Relaxed point defects in Ti3N2O3 (C2/m)

Each is one defect in a periodic cell, named by the atoms that it adds and removes. Nearby atoms may have rearranged, and its site needn't be the most stable one. Unless it was free, the lattice is the bulk crystal's, which may come from another functional.

Al in place of one Ti atom (AlN20O30Ti29, charge -1), relaxed in r2SCAN:
80
Lattice="9.6571 0 0.1021 0.0177 0 9.8838 4.8285 -9.5359 0.0511" pbc="T T T"
O 2.998 -0.001 0.617
Ti 3.487 -5.717 0.741
O 7.838 -5.732 0.717
O 3.011 -3.805 0.665
Ti 3.48 -1.893 0.728
O 7.846 -1.911 0.722
Ti 8.356 -0.003 0.741
Ti 8.305 -7.651 0.78
O 12.675 -7.625 0.774
Ti 8.314 -3.826 0.793
O 5.317 -9.531 1.134
O 5.261 -5.707 1.222
O 5.264 -1.879 1.215
O 10.09 -7.647 1.265
O 10.09 -3.818 1.272
N 2.551 -1.9 2.438
N 12.225 -9.535 2.533
N 7.377 -7.634 2.489
N 12.201 -5.718 2.544
N 7.372 -3.815 2.494
Ti 6.731 -9.531 2.619
Ti 6.749 -5.719 2.625
Ti 6.754 -1.885 2.618
Ti 11.582 -7.638 2.668
Ti 11.579 -3.806 2.677
O 5.284 -9.53 3.804
O 5.287 -5.718 3.831
O 5.291 -1.893 3.826
O 10.119 -7.631 3.877
O 10.116 -3.807 3.882
N 2.989 -3.812 4.232
N 2.988 0 4.229
N 12.648 -7.628 4.331
N 7.817 -5.723 4.282
N 7.82 -1.908 4.281
Ti 8.266 -7.643 4.422
Ti 3.432 -5.726 4.373
Ti 8.261 -3.817 4.425
Ti 3.438 -1.899 4.371
Ti 8.271 -0.003 4.411
Ti 6.24 -5.717 5.625
Ti 6.244 -1.879 5.625
Ti 6.246 -9.532 5.672
N 6.69 -7.627 5.748
Ti 11.072 -7.649 5.676
Ti 11.069 -3.812 5.678
N 1.861 -1.909 5.697
N 11.515 -5.725 5.804
N 6.686 -3.812 5.753
N 6.707 0 5.75
O 9.217 -7.664 6.206
O 4.385 -5.721 6.159
O 9.214 -3.829 6.21
O 4.387 -1.883 6.155
O 9.228 -0.006 6.194
Ti 7.74 -7.675 7.421
Ti 2.915 -5.721 7.37
Ti 7.744 -3.827 7.422
Ti 2.91 -1.871 7.369
N 7.117 -5.728 7.544
N 2.291 -3.809 7.493
N 7.129 -1.904 7.546
N 2.284 0.001 7.504
Ti 7.812 -0.004 7.477
N 11.96 -7.634 7.598
O 9.232 -7.611 8.811
O 4.396 -5.742 8.766
O 9.226 -3.804 8.817
O 4.403 -1.935 8.759
O 9.24 -0.002 8.809
Ti 6.176 -5.774 9.239
Ti 6.176 -1.919 9.242
Al 6.185 -9.534 9.31
O 6.628 -7.659 9.316
Ti 11.003 -7.612 9.294
O 6.65 -3.821 9.316
Ti 11.007 -3.757 9.292
O 1.801 -1.875 9.262
O 6.666 0 9.319
O 11.478 -5.715 9.365

Al in place of one Ti atom (AlN20O30Ti29, charge +1), loosely relaxed in r2SCAN:
80
Lattice="9.6571 0 0.1021 0.0177 0 9.8838 4.8285 -9.5359 0.0511" pbc="T T T"
O 7.883 -9.463 0.445
Ti 8.313 -7.638 0.745
Ti 3.504 -5.705 0.712
O 7.82 -5.721 0.694
O 7.835 -1.913 0.718
O 12.679 -7.613 0.763
Ti 8.304 -3.825 0.795
Ti 8.29 -0.001 0.762
O 2.991 -3.703 0.89
Ti 3.509 -1.73 0.907
O 5.266 -9.504 1.184
O 10.078 -7.656 1.25
O 5.248 -5.721 1.212
O 10.077 -3.781 1.286
O 5.304 -1.869 1.276
N 7.278 -7.648 2.436
Al 6.38 -9.274 2.523
N 12.125 -5.775 2.535
N 7.395 -3.831 2.508
N 7.408 -0.014 2.5
Ti 6.736 -5.75 2.606
Ti 6.784 -1.936 2.647
Ti 11.546 -7.676 2.672
Ti 11.552 -4.021 2.664
N 2.898 -1.089 2.706
O 5.288 -5.741 3.825
N 3.157 -0.228 3.822
O 5.289 -9.527 3.874
O 10.119 -7.652 3.866
O 10.107 -3.894 3.903
O 5.359 -2.031 3.888
N 2.991 -3.818 4.135
Ti 8.227 -7.715 4.318
N 12.644 -7.629 4.332
N 7.845 -5.794 4.258
N 7.869 -1.928 4.308
Ti 3.456 -5.75 4.406
Ti 8.269 -3.863 4.411
Ti 8.268 -0.009 4.407
Ti 3.548 -2.008 4.513
Ti 6.267 -5.762 5.6
Ti 6.314 -1.923 5.637
Ti 1.319 -0.067 5.603
N 6.724 -7.729 5.653
Ti 11.064 -7.641 5.661
N 6.711 -3.862 5.741
Ti 11.043 -3.811 5.664
N 1.914 -1.919 5.701
N 11.523 -5.711 5.801
N 6.705 -0.008 5.755
O 9.205 -7.76 6.147
O 4.4 -5.75 6.159
O 9.227 -3.81 6.227
O 4.442 -1.934 6.241
O 9.216 -0.032 6.246
Ti 7.77 -7.673 7.363
Ti 2.914 -5.706 7.365
Ti 7.755 -3.832 7.422
Ti 2.941 -1.927 7.429
N 7.118 -5.76 7.502
N 2.289 -3.804 7.513
N 2.28 -0.02 7.465
Ti 7.724 -0.006 7.458
N 11.94 -7.616 7.595
N 7.121 -1.923 7.56
O 9.23 -7.537 8.774
O 4.38 -5.651 8.782
O 9.235 -3.816 8.825
O 9.2 -0.013 8.811
O 4.371 -1.886 8.867
Ti 6.185 -9.515 9.203
Ti 6.186 -5.721 9.212
O 6.613 -7.612 9.255
Ti 10.996 -7.581 9.286
O 6.648 -3.822 9.301
Ti 10.99 -3.761 9.328
O 1.809 -1.894 9.294
Ti 6.152 -1.911 9.271
O 11.474 -9.526 9.365
O 11.497 -5.683 9.394

Al in place of one Ti atom (AlN20O30Ti29, charge +3), loosely relaxed in r2SCAN:
80
Lattice="9.6571 0 0.1021 0.0177 0 9.8838 4.8285 -9.5359 0.0511" pbc="T T T"
O 7.855 -9.514 0.746
Ti 3.506 -5.671 0.734
O 7.864 -5.724 0.709
O 3.012 -3.768 0.665
Ti 3.521 -1.882 0.735
O 7.845 -1.935 0.724
Ti 8.373 -7.612 0.805
O 12.708 -7.614 0.771
Ti 8.333 -3.848 0.793
Ti 8.245 -0.043 0.776
O 5.276 -9.515 1.19
O 5.289 -5.713 1.199
O 5.281 -1.932 1.207
O 10.146 -7.611 1.277
O 10.111 -3.767 1.253
N 7.417 -7.61 2.48
N 12.22 -5.685 2.533
N 7.384 -3.857 2.517
N 2.564 -1.863 2.463
N 7.365 -0.01 2.458
Ti 6.765 -9.52 2.625
Ti 11.638 -7.585 2.606
Ti 6.714 -5.728 2.645
Ti 1.928 -3.775 2.567
Ti 6.732 -1.938 2.615
O 0.375 -0.059 3.68
O 10.155 -7.649 3.813
O 5.252 -5.671 3.823
O 5.252 -1.836 3.816
O 10.094 -3.831 3.871
Ti 8.401 -7.65 4.234
N 2.968 -3.781 4.24
N 12.618 -7.616 4.321
N 7.784 -1.934 4.271
Ti 13.008 -9.528 4.418
N 7.688 -9.448 4.359
N 7.717 -5.82 4.395
Ti 3.411 -5.705 4.358
Ti 8.261 -3.825 4.389
Ti 3.414 -1.883 4.382
Al 1.122 -0.318 5.277
Ti 6.192 -5.516 5.631
Ti 6.197 -1.852 5.59
Ti 11.078 -7.595 5.672
N 6.62 -3.774 5.738
Ti 11.03 -3.804 5.659
N 11.48 -9.518 5.788
N 11.51 -5.709 5.804
N 1.827 -1.918 5.77
O 9.165 -7.512 6.118
O 4.378 -5.839 6.145
O 4.377 -1.947 6.148
O 9.179 -0.072 6.117
O 9.179 -3.8 6.195
N 6.798 -8.747 6.603
Ti 2.936 -5.744 7.352
Ti 7.769 -3.773 7.436
Ti 2.94 -2.033 7.363
Ti 7.784 -0.017 7.365
N 7.424 -9.379 7.477
Ti 8.011 -7.421 7.539
N 7.081 -5.724 7.458
N 2.329 -3.839 7.501
N 7.133 -1.904 7.523
N 11.96 -7.638 7.579
O 14.12 -9.508 8.815
O 4.409 -5.718 8.761
O 9.234 -3.85 8.808
O 4.408 -1.857 8.768
O 9.326 -7.595 8.866
Ti 6.159 -5.722 9.249
Ti 6.182 -1.91 9.231
O 1.833 -1.837 9.174
O 6.703 -7.62 9.309
Ti 11.123 -7.603 9.321
O 6.672 -3.823 9.285
Ti 11.005 -3.792 9.303
O 6.713 -0.008 9.325
Ti 6.11 -9.492 9.42
O 11.51 -5.701 9.377

Al in place of one Ti atom (AlN20O30Ti29, charge +2, atomic moments summing to 0.7 μB), loosely relaxed in r2SCAN:
80
Lattice="9.6571 0 0.1021 0.0177 0 9.8838 4.8285 -9.5359 0.0511" pbc="T T T"
O 2.981 -0.025 0.615
Ti 8.322 -7.676 0.746
O 7.839 -5.763 0.705
Ti 3.507 -5.711 0.744
O 3.046 -3.818 0.677
O 7.88 -1.919 0.721
Ti 13.191 -9.509 0.777
O 12.68 -7.609 0.79
Ti 8.324 -3.864 0.781
Ti 3.522 -1.93 0.752
O 0.495 -0.027 1.082
O 10.095 -7.638 1.243
O 5.284 -5.757 1.204
O 5.311 -1.911 1.235
O 10.118 -3.835 1.258
N 2.581 -1.909 2.434
N 12.215 -9.523 2.512
N 7.391 -7.659 2.483
N 7.402 -3.831 2.476
Ti 6.731 -9.533 2.56
Ti 11.579 -7.63 2.642
Ti 6.76 -5.724 2.602
N 12.215 -5.677 2.575
Ti 6.812 -1.901 2.551
Ti 11.553 -3.791 2.703
O 5.209 -9.461 3.721
O 5.265 -5.646 3.809
O 5.318 -1.898 3.773
O 10.095 -7.686 3.852
O 10.092 -3.825 3.888
Ti 3.575 -1.874 4.21
N 12.611 -7.602 4.326
Ti 3.425 -5.723 4.327
N 7.811 -5.728 4.267
N 7.786 -1.91 4.277
N 2.892 -0.055 4.262
Ti 8.27 -7.623 4.373
Ti 8.249 -3.806 4.42
N 2.896 -3.709 4.357
Ti 8.173 -0.005 4.38
Ti 6.077 -9.282 5.424
Ti 6.198 -5.666 5.588
Ti 11.014 -7.701 5.656
N 6.656 -7.554 5.727
Ti 11.032 -4.018 5.701
Ti 6.232 -1.898 5.651
N 6.651 -0.016 5.744
N 11.445 -5.765 5.79
N 6.687 -3.806 5.764
O 4.36 -5.752 6.14
O 4.32 -1.965 6.087
O 13.98 -9.477 6.191
O 9.172 -7.658 6.185
O 9.208 -3.727 6.211
N 1.797 -1.093 6.649
Ti 7.714 -7.603 7.406
Ti 2.957 -5.787 7.397
N 2.303 -3.85 7.426
Ti 7.758 -3.817 7.422
Ti 12.649 -9.534 7.525
N 7.146 -5.739 7.539
Ti 3.141 -2.136 7.532
N 7.128 -1.907 7.543
N 2.241 -0.13 7.463
N 11.955 -7.642 7.582
O 9.228 -7.645 8.789
O 4.406 -5.728 8.76
O 9.244 -3.822 8.812
O 4.49 -1.895 8.825
O 9.264 -0.033 8.794
O 6.648 -7.713 9.23
Ti 6.192 -5.792 9.243
Ti 10.996 -7.619 9.29
O 6.68 -3.841 9.314
Ti 10.988 -3.79 9.327
O 1.874 -1.939 9.287
Ti 6.284 -1.918 9.284
Al 1.359 -0.06 9.307
O 11.534 -9.526 9.379
O 11.504 -5.72 9.353

Al in place of one Ti atom (AlN20O30Ti29, atomic moments summing to 0.7 μB), loosely relaxed in r2SCAN:
80
Lattice="9.6571 0 0.1021 0.0177 0 9.8838 4.8285 -9.5359 0.0511" pbc="T T T"
Ti 3.506 -5.721 0.741
O 7.861 -5.725 0.727
O 3.031 -3.809 0.673
Ti 3.512 -1.905 0.741
O 7.855 -1.909 0.725
O 3.025 0 0.667
Ti 8.339 -7.639 0.796
O 12.683 -7.625 0.777
Ti 8.336 -3.822 0.793
Ti 8.338 -0.003 0.8
O 5.283 -5.728 1.214
O 5.285 -1.907 1.217
O 5.266 -9.528 1.263
O 10.114 -7.62 1.27
O 10.111 -3.797 1.265
N 7.404 -7.645 2.505
N 12.217 -5.711 2.547
N 7.386 -3.818 2.497
N 2.577 -1.886 2.453
Ti 6.723 -9.533 2.633
N 12.227 -9.532 2.563
Ti 6.766 -5.718 2.621
Ti 1.937 -3.804 2.57
Ti 6.771 -1.897 2.63
Ti 11.601 -7.629 2.678
O 5.3 -5.728 3.821
O 5.303 -1.873 3.828
O 10.132 -7.654 3.882
O 10.127 -3.796 3.874
O 0.529 -0.003 3.884
N 3 -3.813 4.232
N 3.05 0 4.238
N 12.661 -7.627 4.336
N 7.831 -5.72 4.283
N 7.834 -1.905 4.287
Ti 8.285 -7.604 4.424
Ti 3.447 -5.727 4.369
Ti 8.273 -3.812 4.427
Ti 3.458 -1.935 4.377
Ti 8.3 -0.001 4.433
Ti 6.247 -5.773 5.615
Ti 6.254 -1.907 5.625
Al 6.129 -9.535 5.695
N 6.683 -7.703 5.716
Ti 11.078 -7.621 5.673
N 6.693 -3.831 5.745
Ti 11.075 -3.759 5.66
N 1.857 -1.831 5.669
N 11.521 -5.705 5.794
N 6.711 0.001 5.751
O 9.229 -7.609 6.214
O 4.396 -5.74 6.155
O 9.226 -3.798 6.206
O 4.402 -1.93 6.161
O 9.232 0 6.249
Ti 2.922 -5.713 7.348
Ti 7.757 -7.656 7.413
Ti 7.747 -3.823 7.401
Ti 2.929 -1.885 7.362
Ti 12.609 -9.535 7.466
N 7.118 -5.755 7.519
N 2.294 -3.783 7.47
N 7.137 -1.916 7.539
N 7.1 -9.535 7.563
N 11.968 -7.619 7.59
O 9.242 -7.642 8.814
O 4.409 -5.713 8.764
O 9.237 -3.829 8.815
O 4.414 -1.893 8.763
O 9.232 -0.003 8.85
Ti 6.198 -9.529 9.237
Ti 6.183 -5.721 9.236
Ti 6.19 -1.897 9.241
O 6.67 -7.624 9.326
Ti 11.017 -7.623 9.29
O 6.667 -3.821 9.302
Ti 11.011 -3.803 9.285
O 1.841 -1.908 9.272
O 11.487 -9.533 9.365
O 11.495 -5.71 9.355
